Relaxed structures: Fm-3m LaS(100) on Fm-3m Co2MnSi(110)

4 cells of LaS(100) on 3 of Co2MnSi(110), with [001] along [001]; the film is strained by +0.8% and −5.0% in the plane and +0.8% along its normal. The learned potential PET-MAD placed the film on the substrate, for up to three pairs of terminations. DFT then relaxed up to 6 Å on each side of the interface, with the rest of the substrate held and the rest of the film rigid, and the same atoms of each slab alone.

The interface (36 Co, 16 La, 18 Mn, 16 S and 18 Si atoms), relaxed in r2SCAN+rVV10:
104
Lattice="0 5.573 0 -11.8221 0 0 0 0 35.84" pbc="T T F"
Si -9.852 0 6.867
Si -5.911 0 6.867
Si -1.97 0 6.867
Co -7.881 1.393 6.867
Co -3.941 1.393 6.867
Co 0 1.393 6.867
Mn -9.852 2.787 6.867
Mn -5.911 2.787 6.867
Mn -1.97 2.787 6.867
Co -7.881 4.18 6.867
Co -3.941 4.18 6.867
Co 0 4.18 6.867
Mn -7.881 0 8.837
Mn -3.941 0 8.837
Mn 0 0 8.837
Co -9.852 1.393 8.837
Co -5.911 1.393 8.837
Co -1.97 1.393 8.837
Si -7.881 2.787 8.837
Si -3.941 2.787 8.837
Si 0 2.787 8.837
Co -9.852 4.18 8.837
Co -5.911 4.18 8.837
Co -1.97 4.18 8.837
Si -9.852 0 10.808
Si -5.911 0 10.808
Si -1.97 0 10.808
Co -7.881 1.393 10.808
Co -3.941 1.393 10.808
Co 0 1.393 10.808
Mn -9.852 2.787 10.808
Mn -5.911 2.787 10.808
Mn -1.97 2.787 10.808
Co -7.881 4.18 10.808
Co -3.941 4.18 10.808
Co 0 4.18 10.808
Mn -3.941 0.005 12.767
Co -9.852 1.381 12.773
Co -5.909 1.393 12.784
Co -1.973 1.391 12.782
Si -7.88 2.783 12.77
Si -3.941 2.793 12.781
Si -0.002 2.782 12.77
Co -9.852 4.171 12.787
Co -5.909 4.191 12.775
Co -1.973 4.19 12.775
Mn -7.881 5.571 12.767
Mn 0 5.571 12.767
Co -7.87 1.375 14.735
Co -3.941 1.387 14.729
Co -0.011 1.375 14.736
Mn -9.851 2.733 14.744
Mn -5.908 2.815 14.736
Mn -1.974 2.81 14.732
Co -11.816 4.18 14.72
Co -7.889 4.182 14.722
Co -3.94 4.216 14.742
Si -9.853 0.004 14.78
Si -5.903 0.001 14.805
Si -1.978 0.001 14.806
Si -11.798 2.802 16.625
Si -7.899 2.797 16.622
Si -3.946 2.764 16.607
Co -5.952 1.496 16.721
Co -1.926 1.505 16.73
Co -9.848 4.111 16.67
Mn -7.878 5.538 16.72
Mn -0.007 5.531 16.721
Mn -3.937 0.063 16.817
Co -9.855 1.416 16.834
Co -5.881 4.105 16.798
Co -2.003 4.091 16.79
La -9.798 4.042 19.331
La -6.758 1.219 19.43
La -0.997 1.219 19.441
La -3.873 3.926 19.491
S -9.788 1.254 19.978
S -3.88 1.138 20.135
S -6.842 4.005 20.053
S -0.911 4.006 20.069
S -6.834 1.205 22.773
S -0.924 1.206 22.772
S -9.789 4.006 22.783
S -3.878 3.976 22.764
La -9.79 1.218 22.881
La -6.836 3.992 22.919
La -0.921 3.992 22.927
La -3.879 1.191 22.956
S -9.793 1.206 25.822
La -6.834 1.205 25.829
S -3.882 1.206 25.822
La -0.922 1.205 25.829
La -9.789 3.991 25.829
S -6.837 3.992 25.822
La -3.878 3.991 25.829
S -0.926 3.992 25.822
La -9.793 1.207 28.65
La -3.882 1.207 28.65
La -6.838 3.993 28.65
La -0.927 3.993 28.65
S -6.838 1.207 28.918
S -0.927 1.207 28.918
S -9.793 3.994 28.918
S -3.882 3.994 28.918

The strained slab of Fm-3m LaS(100) alone (16 La and 16 S atoms), relaxed in r2SCAN+rVV10:
32
Lattice="0 5.573 0 -11.8221 0 0 0 0 22.4" pbc="T T F"
S -9.794 0.887 6.633
S -3.883 0.887 6.633
S -6.839 3.673 6.633
S -0.927 3.673 6.633
La -6.838 0.887 6.914
La -0.927 0.887 6.914
La -9.794 3.673 6.914
La -3.883 3.673 6.914
La -9.794 0.886 9.679
La -3.883 0.886 9.679
La -6.838 3.672 9.68
La -0.927 3.672 9.679
S -6.838 0.886 9.751
S -0.927 0.886 9.751
S -9.793 3.672 9.751
S -3.882 3.672 9.751
S -9.795 0.885 12.661
La -6.836 0.884 12.667
S -3.884 0.885 12.661
La -0.924 0.884 12.667
La -9.791 3.671 12.667
S -6.839 3.672 12.661
La -3.88 3.671 12.667
S -0.928 3.672 12.661
La -9.796 0.887 15.489
La -3.884 0.887 15.489
La -6.84 3.673 15.489
La -0.929 3.673 15.489
S -6.84 0.887 15.757
S -0.929 0.887 15.757
S -9.795 3.674 15.757
S -3.884 3.674 15.757
